Relaxed crystal structures

Sc2ZrC2 (P-3m1), relaxed in r2SCAN:
{"group": "P-3m1", "cell": {"a": 3.336, "c": 8.301}, "sites": [["Zr", "1a", 0, 0, 0], ["C", "2d", "1/3", "2/3", 0.169], ["Sc", "2d", "1/3", "2/3", 0.691]]}
